Relaxed surfaces of Ta3ScZr2C6 (C2/m)

Miller indices refer to the conventional cell with roughly a = 5.6 Å, b = 9.7 Å, c = 5.6 Å, beta = 109.4°. A slab's termination, or an adsorbate's site, needn't be the most stable one. Unless it was free, the lattice is the bulk crystal's, which may come from another functional.

A (131) slab (24 C, 4 Sc, 12 Ta and 8 Zr atoms), relaxed in r2SCAN:
48
Lattice="7.2309 0 0 2.9335 8.6386 0 0 0 21.9363" pbc="T T F"
C 7.817 2.087 7.487
C 6.375 4.959 7.51
Sc 7.197 7.165 7.542
C 4.943 7.845 7.504
C 5.06 0.721 7.572
Zr 2.829 1.403 7.585
C 3.627 3.594 7.554
Zr 8.632 4.288 7.595
C 2.202 6.476 7.573
Ta 5.731 2.844 7.713
Ta 4.3 5.725 7.706
Ta 10.095 8.605 7.711
Ta 4.999 0.664 9.831
C 2.892 1.44 9.829
C 5.697 2.823 9.761
C 8.691 4.315 9.829
C 4.259 5.704 9.764
C 7.27 7.198 9.847
C 10.058 8.59 9.764
Sc 7.923 2.138 9.86
Ta 3.542 3.561 9.866
Zr 6.506 5.027 9.864
Ta 9.342 6.453 9.853
Zr 5.068 7.899 9.858
C 4.968 0.674 12.089
Ta 2.895 1.419 12.084
Zr 5.731 2.845 12.072
C 3.546 3.557 12.107
Ta 1.464 4.311 12.071
Sc 4.314 5.734 12.076
C 9.346 6.432 12.107
Ta 7.238 7.208 12.105
Zr 10.103 8.611 12.078
C 0.748 2.168 12.172
C 6.541 5.049 12.175
C 5.113 7.921 12.172
Ta 7.938 2.147 14.23
Ta 6.506 5.028 14.224
Ta 5.077 7.905 14.225
Zr 3.605 3.584 14.341
C 0.063 0.027 14.432
Sc 5.041 0.708 14.394
C 2.805 1.396 14.363
C 5.863 2.913 14.427
C 8.61 4.278 14.383
C 4.42 5.785 14.449
Zr 9.409 6.469 14.352
C 7.177 7.151 14.364

A (131) slab with H added as an adsorbate (24 C, 1 H, 4 Sc, 12 Ta and 8 Zr atoms), relaxed in r2SCAN with the first 24 atoms held:
49
Lattice="7.2309 0 0 2.9335 8.6386 0 0 0 21.9363" pbc="T T F"
C 7.817 2.087 6.237
C 5.06 0.721 6.322
Zr 2.829 1.403 6.335
C 3.627 3.594 6.304
Zr 8.632 4.288 6.345
C 6.375 4.959 6.26
C 2.202 6.476 6.323
Sc 7.197 7.165 6.292
C 4.943 7.845 6.254
Ta 5.731 2.844 6.463
Ta 4.3 5.725 6.456
Ta 10.095 8.605 6.461
C 5.697 2.823 8.511
C 4.259 5.704 8.514
C 10.058 8.59 8.514
Ta 4.999 0.664 8.581
C 2.892 1.44 8.579
Sc 7.923 2.138 8.61
Ta 3.542 3.561 8.616
C 8.691 4.315 8.579
Zr 6.506 5.027 8.614
Ta 9.342 6.453 8.603
C 7.27 7.198 8.597
Zr 5.068 7.899 8.608
C 4.973 0.679 10.846
Ta 2.901 1.417 10.808
Zr 5.726 2.843 10.827
Ta 1.468 4.321 10.809
Sc 4.316 5.739 10.817
Ta 7.243 7.207 10.833
Zr 10.103 8.605 10.819
C 0.751 2.165 10.929
C 3.551 3.564 10.855
C 6.542 5.049 10.934
C 9.351 6.435 10.854
C 5.115 7.92 10.918
Ta 0.773 2.118 12.967
Ta 6.529 5.091 12.963
Ta 5.081 7.906 12.969
Sc 5.029 0.679 13.118
C 2.808 1.4 13.127
Zr 3.572 3.604 13.064
C 8.626 4.287 13.135
Zr 9.42 6.479 13.094
C 7.184 7.154 13.13
C 0.078 0.029 13.179
C 4.428 5.799 13.192
C 5.864 2.904 13.257
H 5.527 2.706 14.308

A (131) slab with S added as an adsorbate (24 C, 1 S, 4 Sc, 12 Ta and 8 Zr atoms), relaxed in r2SCAN with the first 24 atoms held:
49
Lattice="7.2309 0 0 2.9335 8.6386 0 0 0 21.9363" pbc="T T F"
C 7.817 2.087 6.237
C 5.06 0.721 6.322
Zr 2.829 1.403 6.335
C 3.627 3.594 6.304
Zr 8.632 4.288 6.345
C 6.375 4.959 6.26
C 2.202 6.476 6.323
Sc 7.197 7.165 6.292
C 4.943 7.845 6.254
Ta 5.731 2.844 6.463
Ta 4.3 5.725 6.456
Ta 10.095 8.605 6.461
C 5.697 2.823 8.511
C 4.259 5.704 8.514
C 10.058 8.59 8.514
Ta 4.999 0.664 8.581
C 2.892 1.44 8.579
Sc 7.923 2.138 8.61
Ta 3.542 3.561 8.616
C 8.691 4.315 8.579
Zr 6.506 5.027 8.614
Ta 9.342 6.453 8.603
C 7.27 7.198 8.597
Zr 5.068 7.899 8.608
C 4.97 0.676 10.84
Ta 2.897 1.424 10.81
Zr 5.721 2.839 10.815
Ta 1.468 4.313 10.811
Ta 7.247 7.213 10.85
Zr 10.103 8.608 10.823
C 0.747 2.164 10.907
C 3.548 3.559 10.87
C 6.545 5.044 10.924
Sc 4.304 5.729 10.869
C 9.344 6.436 10.866
C 5.116 7.924 10.925
Ta 7.932 2.146 12.967
Ta 6.569 4.996 12.956
Ta 5.103 7.979 12.96
Sc 5.052 0.715 13.149
C 2.816 1.408 13.129
Zr 3.587 3.572 13.144
C 8.596 4.265 13.103
C 4.434 5.801 13.144
C 7.191 7.157 13.121
C 0.077 0.043 13.173
C 5.882 2.915 13.167
Zr 9.394 6.478 13.168
S 3.991 5.565 14.894

A (131) slab with S added as an adsorbate (24 C, 1 S, 4 Sc, 12 Ta and 8 Zr atoms), relaxed in r2SCAN with the first 24 atoms held:
49
Lattice="7.2309 0 0 2.9335 8.6386 0 0 0 21.9363" pbc="T T F"
C 7.817 2.087 6.237
C 5.06 0.721 6.322
Zr 2.829 1.403 6.335
C 3.627 3.594 6.304
Zr 8.632 4.288 6.345
C 6.375 4.959 6.26
C 2.202 6.476 6.323
Sc 7.197 7.165 6.292
C 4.943 7.845 6.254
Ta 5.731 2.844 6.463
Ta 4.3 5.725 6.456
Ta 10.095 8.605 6.461
C 5.697 2.823 8.511
C 4.259 5.704 8.514
C 10.058 8.59 8.514
Ta 4.999 0.664 8.581
C 2.892 1.44 8.579
Sc 7.923 2.138 8.61
Ta 3.542 3.561 8.616
C 8.691 4.315 8.579
Zr 6.506 5.027 8.614
Ta 9.342 6.453 8.603
C 7.27 7.198 8.597
Zr 5.068 7.899 8.608
C 4.971 0.676 10.846
Ta 2.901 1.427 10.829
Zr 5.731 2.847 10.814
Ta 1.471 4.313 10.801
Sc 4.309 5.729 10.821
Ta 7.243 7.201 10.842
C 0.754 2.174 10.923
C 3.554 3.559 10.855
C 6.542 5.046 10.91
C 9.35 6.435 10.87
C 5.122 7.915 10.926
Zr 10.102 8.605 10.873
Ta 7.961 2.224 12.966
Ta 6.501 5.027 12.963
Ta 5.147 7.875 12.967
C 0.052 0.045 13.118
C 2.81 1.401 13.121
Zr 3.619 3.587 13.09
C 8.623 4.29 13.14
C 7.161 7.138 13.089
Sc 5.038 0.712 13.2
C 5.877 2.931 13.162
C 4.44 5.786 13.183
Zr 9.397 6.455 13.154
S 9.867 8.463 14.869

A (131) slab with S added as an adsorbate (24 C, 1 S, 4 Sc, 12 Ta and 8 Zr atoms), relaxed in r2SCAN with the first 24 atoms held:
49
Lattice="7.2309 0 0 2.9335 8.6386 0 0 0 21.9363" pbc="T T F"
C 7.817 2.087 6.237
C 5.06 0.721 6.322
Zr 2.829 1.403 6.335
C 3.627 3.594 6.304
Zr 8.632 4.288 6.345
C 6.375 4.959 6.26
C 2.202 6.476 6.323
Sc 7.197 7.165 6.292
C 4.943 7.845 6.254
Ta 5.731 2.844 6.463
Ta 4.3 5.725 6.456
Ta 10.095 8.605 6.461
C 5.697 2.823 8.511
C 4.259 5.704 8.514
C 10.058 8.59 8.514
Ta 4.999 0.664 8.581
C 2.892 1.44 8.579
Sc 7.923 2.138 8.61
Ta 3.542 3.561 8.616
C 8.691 4.315 8.579
Zr 6.506 5.027 8.614
Ta 9.342 6.453 8.603
C 7.27 7.198 8.597
Zr 5.068 7.899 8.608
C 4.97 0.676 10.847
Ta 2.898 1.42 10.833
Zr 5.733 2.847 10.811
Ta 1.472 4.315 10.799
Sc 4.315 5.734 10.825
Ta 7.24 7.199 10.836
C 0.754 2.175 10.924
C 3.554 3.558 10.851
C 6.544 5.047 10.915
C 9.348 6.432 10.872
C 5.123 7.917 10.933
Zr 10.115 8.603 10.877
Ta 7.959 2.23 12.97
Ta 6.499 5.026 12.967
Ta 5.13 7.871 13.014
C 0.025 0.048 13.086
C 2.806 1.405 13.115
Zr 3.621 3.587 13.084
C 8.619 4.291 13.142
Zr 9.392 6.449 13.143
C 7.168 7.155 13.117
Sc 5.018 0.717 13.159
C 5.873 2.923 13.172
C 4.445 5.767 13.169
S 3.139 8.371 14.835

A (10-1) slab (24 C, 4 Sc, 12 Ta and 8 Zr atoms), relaxed in r2SCAN:
48
Lattice="6.4762 0 0 0 9.6521 0 0 0 21.9309" pbc="T T F"
Sc 3.23 0 7.546
C 4.948 1.614 7.505
C 4.938 4.826 7.48
C 4.948 8.038 7.505
C 1.535 1.61 7.567
Zr 3.233 3.213 7.585
C 1.547 4.826 7.556
Zr 3.233 6.44 7.585
C 1.535 8.042 7.567
Ta 0 0 7.703
Ta 6.467 3.215 7.711
Ta 6.467 6.437 7.711
C 0.037 0 9.766
C 3.154 0 9.844
C 0.035 3.222 9.761
C 3.16 3.218 9.826
Ta 1.626 4.826 9.839
C 0.035 6.43 9.761
C 3.16 6.434 9.826
Ta 1.625 1.586 9.854
Zr 4.808 1.605 9.86
Sc 4.82 4.826 9.856
Zr 4.808 8.047 9.86
Ta 1.625 8.066 9.854
Ta 3.168 0 12.092
Sc 6.451 0 12.075
C 1.634 1.608 12.105
Ta 3.169 3.24 12.077
Zr 6.463 3.221 12.071
C 1.641 4.826 12.086
Ta 3.169 6.412 12.077
Zr 6.463 6.431 12.071
C 1.634 8.044 12.105
C 4.76 1.604 12.17
C 4.758 4.826 12.165
C 4.76 8.048 12.17
Ta 4.804 1.611 14.22
Ta 4.795 4.826 14.228
Ta 4.804 8.041 14.22
Zr 1.561 1.613 14.346
Zr 1.561 8.039 14.346
C 3.248 0 14.375
C 3.259 3.216 14.364
C 6.323 3.212 14.426
Sc 1.565 4.826 14.385
C 3.259 6.436 14.364
C 6.323 6.44 14.426
C 6.333 0 14.45

A (10-1) slab with H added as an adsorbate (24 C, 1 H, 4 Sc, 12 Ta and 8 Zr atoms), relaxed in r2SCAN with the first 24 atoms held:
49
Lattice="6.4762 0 0 0 9.6521 0 0 0 21.9309" pbc="T T F"
C 4.938 4.826 6.23
Sc 3.23 0 6.296
C 1.535 1.61 6.317
C 4.948 1.614 6.255
Zr 3.233 3.213 6.335
C 1.547 4.826 6.306
Zr 3.233 6.44 6.335
C 1.535 8.042 6.317
C 4.948 8.038 6.255
Ta 0 0 6.453
Ta 6.467 3.215 6.461
Ta 6.467 6.437 6.461
C 0.037 0 8.516
C 0.035 3.222 8.511
C 0.035 6.43 8.511
C 3.154 0 8.594
Ta 1.625 1.586 8.604
Zr 4.808 1.605 8.61
C 3.16 3.218 8.576
Ta 1.626 4.826 8.589
Sc 4.82 4.826 8.606
C 3.16 6.434 8.576
Zr 4.808 8.047 8.61
Ta 1.625 8.066 8.604
Ta 3.169 3.242 10.825
Zr 6.471 3.225 10.829
C 1.632 4.824 10.841
Ta 3.162 6.42 10.808
Zr 6.462 6.435 10.819
Ta 3.165 9.641 10.83
Sc 6.453 9.647 10.823
C 1.63 1.607 10.862
C 4.764 1.602 10.933
C 4.758 4.828 10.925
C 1.63 8.044 10.86
C 4.76 8.049 10.922
Ta 4.768 1.561 12.959
Ta 4.743 4.88 12.968
Ta 4.803 8.042 12.966
C 3.24 0 13.133
Zr 1.592 1.584 13.073
C 3.246 3.213 13.104
Sc 1.578 4.848 13.105
C 3.249 6.435 13.126
Zr 1.557 8.034 13.097
C 6.325 3.22 13.246
C 6.309 6.444 13.171
C 6.32 9.645 13.194
H 0.241 3.257 14.299

A (10-1) slab with S added as an adsorbate (24 C, 1 S, 4 Sc, 12 Ta and 8 Zr atoms), relaxed in r2SCAN with the first 24 atoms held:
49
Lattice="6.4762 0 0 0 9.6521 0 0 0 21.9309" pbc="T T F"
C 4.938 4.826 6.23
Sc 3.23 0 6.296
C 1.535 1.61 6.317
C 4.948 1.614 6.255
Zr 3.233 3.213 6.335
C 1.547 4.826 6.306
Zr 3.233 6.44 6.335
C 1.535 8.042 6.317
C 4.948 8.038 6.255
Ta 0 0 6.453
Ta 6.467 3.215 6.461
Ta 6.467 6.437 6.461
C 0.037 0 8.516
C 0.035 3.222 8.511
C 0.035 6.43 8.511
C 3.154 0 8.594
Ta 1.625 1.586 8.604
Zr 4.808 1.605 8.61
C 3.16 3.218 8.576
Ta 1.626 4.826 8.589
Sc 4.82 4.826 8.606
C 3.16 6.434 8.576
Zr 4.808 8.047 8.61
Ta 1.625 8.066 8.604
Ta 3.169 0.006 10.83
Sc 6.451 0.001 10.828
Ta 3.165 3.226 10.808
Zr 6.461 3.215 10.814
C 1.634 4.829 10.84
Ta 3.163 6.427 10.834
C 1.628 1.61 10.856
C 4.758 1.602 10.913
C 4.747 4.818 10.921
Zr 6.453 6.442 10.871
C 1.634 8.042 10.87
C 4.754 8.055 10.93
Ta 4.812 1.605 12.962
Ta 4.734 4.759 12.97
Ta 4.774 8.096 13.011
Zr 1.557 1.614 13.086
C 3.245 3.215 13.115
Sc 1.568 4.811 13.143
C 3.259 6.429 13.103
C 6.352 6.408 13.068
C 3.243 9.643 13.137
C 6.319 0.026 13.172
C 6.305 3.208 13.171
Zr 1.582 8.049 13.154
S 6.312 6.766 14.816

A (10-1) slab with S added as an adsorbate (24 C, 1 S, 4 Sc, 12 Ta and 8 Zr atoms), relaxed in r2SCAN with the first 24 atoms held:
49
Lattice="6.4762 0 0 0 9.6521 0 0 0 21.9309" pbc="T T F"
C 4.938 4.826 6.23
Sc 3.23 0 6.296
C 1.535 1.61 6.317
C 4.948 1.614 6.255
Zr 3.233 3.213 6.335
C 1.547 4.826 6.306
Zr 3.233 6.44 6.335
C 1.535 8.042 6.317
C 4.948 8.038 6.255
Ta 0 0 6.453
Ta 6.467 3.215 6.461
Ta 6.467 6.437 6.461
C 0.037 0 8.516
C 0.035 3.222 8.511
C 0.035 6.43 8.511
C 3.154 0 8.594
Ta 1.625 1.586 8.604
Zr 4.808 1.605 8.61
C 3.16 3.218 8.576
Ta 1.626 4.826 8.589
Sc 4.82 4.826 8.606
C 3.16 6.434 8.576
Zr 4.808 8.047 8.61
Ta 1.625 8.066 8.604
Ta 3.16 3.235 10.838
C 1.634 4.822 10.845
Ta 3.162 6.421 10.813
Zr 6.463 6.437 10.819
Ta 3.167 9.643 10.83
Sc 6.457 9.647 10.825
C 1.633 1.61 10.868
C 4.755 1.594 10.925
Zr 6.465 3.219 10.868
C 4.75 4.835 10.919
C 1.628 8.043 10.859
C 4.758 8.047 10.914
Ta 4.763 1.551 12.962
Ta 4.736 4.888 12.969
Ta 4.808 8.041 12.963
C 3.232 -0.001 13.134
C 3.282 3.211 13.084
C 6.331 3.221 13.092
C 3.244 6.435 13.118
Zr 1.559 8.036 13.091
Zr 1.577 1.603 13.159
Sc 1.557 4.822 13.186
C 6.3 6.447 13.163
C 6.315 9.641 13.186
S 0.208 3.184 14.853

A (10-1) slab with S added as an adsorbate (24 C, 1 S, 4 Sc, 12 Ta and 8 Zr atoms), relaxed in r2SCAN with the first 24 atoms held:
49
Lattice="6.4762 0 0 0 9.6521 0 0 0 21.9309" pbc="T T F"
C 4.938 4.826 6.23
Sc 3.23 0 6.296
C 1.535 1.61 6.317
C 4.948 1.614 6.255
Zr 3.233 3.213 6.335
C 1.547 4.826 6.306
Zr 3.233 6.44 6.335
C 1.535 8.042 6.317
C 4.948 8.038 6.255
Ta 0 0 6.453
Ta 6.467 3.215 6.461
Ta 6.467 6.437 6.461
C 0.037 0 8.516
C 0.035 3.222 8.511
C 0.035 6.43 8.511
C 3.154 0 8.594
Ta 1.625 1.586 8.604
Zr 4.808 1.605 8.61
C 3.16 3.218 8.576
Ta 1.626 4.826 8.589
Sc 4.82 4.826 8.606
C 3.16 6.434 8.576
Zr 4.808 8.047 8.61
Ta 1.625 8.066 8.604
Ta 3.167 3.245 10.814
Zr 6.472 3.227 10.821
C 1.638 4.826 10.843
Ta 3.167 6.407 10.814
Zr 6.472 6.425 10.821
Ta 3.155 0 10.852
Sc 6.465 0 10.87
C 1.633 1.607 10.868
C 4.759 1.611 10.921
C 4.759 4.826 10.91
C 1.633 8.046 10.868
C 4.759 8.042 10.921
Ta 4.76 1.663 12.951
Ta 4.797 4.826 12.969
Ta 4.76 7.989 12.951
C 3.273 0 13.089
C 6.313 0 13.143
C 3.244 3.219 13.121
Sc 1.559 4.826 13.138
C 3.244 6.433 13.121
Zr 1.573 1.625 13.161
C 6.306 3.22 13.169
C 6.306 6.432 13.169
Zr 1.573 8.028 13.162
S 0.356 0 14.888
